Relaxed structures: Sr3Ga3Ge2TaO14

In Sr3Ga3Ge2TaO14, every Ga atom was replaced by Al or In. Each began in the structure of Sr3Ga3Ge2TaO14, and the atoms and the lattice relaxed within its symmetry.

Sr3Al3Ge2TaO14 (P321), relaxed in PBEsol:
{"group": "P321", "cell": {"a": 8.286, "c": 5.041}, "sites": [["Al", "3f", 0, 0.7508, 0.5], ["Ge", "2d", "1/3", "2/3", 0.4732], ["O", "2d", "1/3", "2/3", 0.8149], ["O", "6g", 0.0941, 0.2198, 0.7615], ["O", "6g", 0.1559, 0.697, 0.3258], ["Sr", "3e", 0, 0.4235, 0], ["Ta", "1a", 0, 0, 0]]}

Sr3Al3Ge2TaO14 (P321), relaxed in r2SCAN:
{"group": "P321", "cell": {"a": 8.327, "c": 5.04}, "sites": [["Al", "3f", 0, 0.7483, 0.5], ["Ge", "2d", "1/3", "2/3", 0.4743], ["O", "2d", "1/3", "2/3", 0.8145], ["O", "6g", 0.0981, 0.2196, 0.762], ["O", "6g", 0.1572, 0.697, 0.3305], ["Sr", "3e", 0, 0.4229, 0], ["Ta", "1a", 0, 0, 0]]}

Sr3In3Ge2TaO14 (P321), relaxed in PBEsol:
{"group": "P321", "cell": {"a": 8.557, "c": 5.34}, "sites": [["Ge", "2d", "1/3", "2/3", 0.4479], ["In", "3f", 0, 0.763, 0.5], ["O", "2d", "1/3", "2/3", 0.7725], ["O", "6g", 0.0528, 0.2049, 0.7711], ["O", "6g", 0.1546, 0.6815, 0.2994], ["Sr", "3e", 0, 0.4243, 0], ["Ta", "1a", 0, 0, 0]]}

Sr3In3Ge2TaO14 (P321), relaxed in r2SCAN:
{"group": "P321", "cell": {"a": 8.583, "c": 5.356}, "sites": [["Ge", "2d", "1/3", "2/3", 0.4475], ["In", "3f", 0, 0.7626, 0.5], ["O", "2d", "1/3", "2/3", 0.7699], ["O", "6g", 0.0546, 0.2046, 0.7712], ["O", "6g", 0.1561, 0.6827, 0.3028], ["Sr", "3e", 0, 0.4247, 0], ["Ta", "1a", 0, 0, 0]]}

Sr3Al3Ge2TaO14 (P321), held on the lattice of Sr3Ga3Ge2TaO14, relaxed in HSE06:
{"group": "P321", "cell": {"a": 8.417, "c": 5.118}, "sites": [["Al", "3f", 0, 0.7468, 0.5], ["Ge", "2d", "1/3", "2/3", 0.4775], ["O", "2d", "1/3", "2/3", 0.8128], ["O", "6g", 0.1021, 0.2176, 0.764], ["O", "6g", 0.1574, 0.695, 0.3374], ["Sr", "3e", 0, 0.4207, 0], ["Ta", "1a", 0, 0, 0]]}

Sr3Al3Ge2TaO14 (P321), held on the lattice of Sr3Ga3Ge2TaO14, relaxed in PBEsol:
{"group": "P321", "cell": {"a": 8.369, "c": 5.109}, "sites": [["Al", "3f", 0, 0.7491, 0.5], ["Ge", "2d", "1/3", "2/3", 0.4753], ["O", "2d", "1/3", "2/3", 0.8135], ["O", "6g", 0.0979, 0.2187, 0.7632], ["O", "6g", 0.1563, 0.6958, 0.3301], ["Sr", "3e", 0, 0.4215, 0], ["Ta", "1a", 0, 0, 0]]}

Sr3Al3Ge2TaO14 (P321), held on the lattice of Sr3Ga3Ge2TaO14, relaxed in r2SCAN:
{"group": "P321", "cell": {"a": 8.396, "c": 5.117}, "sites": [["Al", "3f", 0, 0.7473, 0.5], ["Ge", "2d", "1/3", "2/3", 0.4768], ["O", "2d", "1/3", "2/3", 0.8129], ["O", "6g", 0.1014, 0.2184, 0.7635], ["O", "6g", 0.1577, 0.6963, 0.335], ["Sr", "3e", 0, 0.4216, 0], ["Ta", "1a", 0, 0, 0]]}
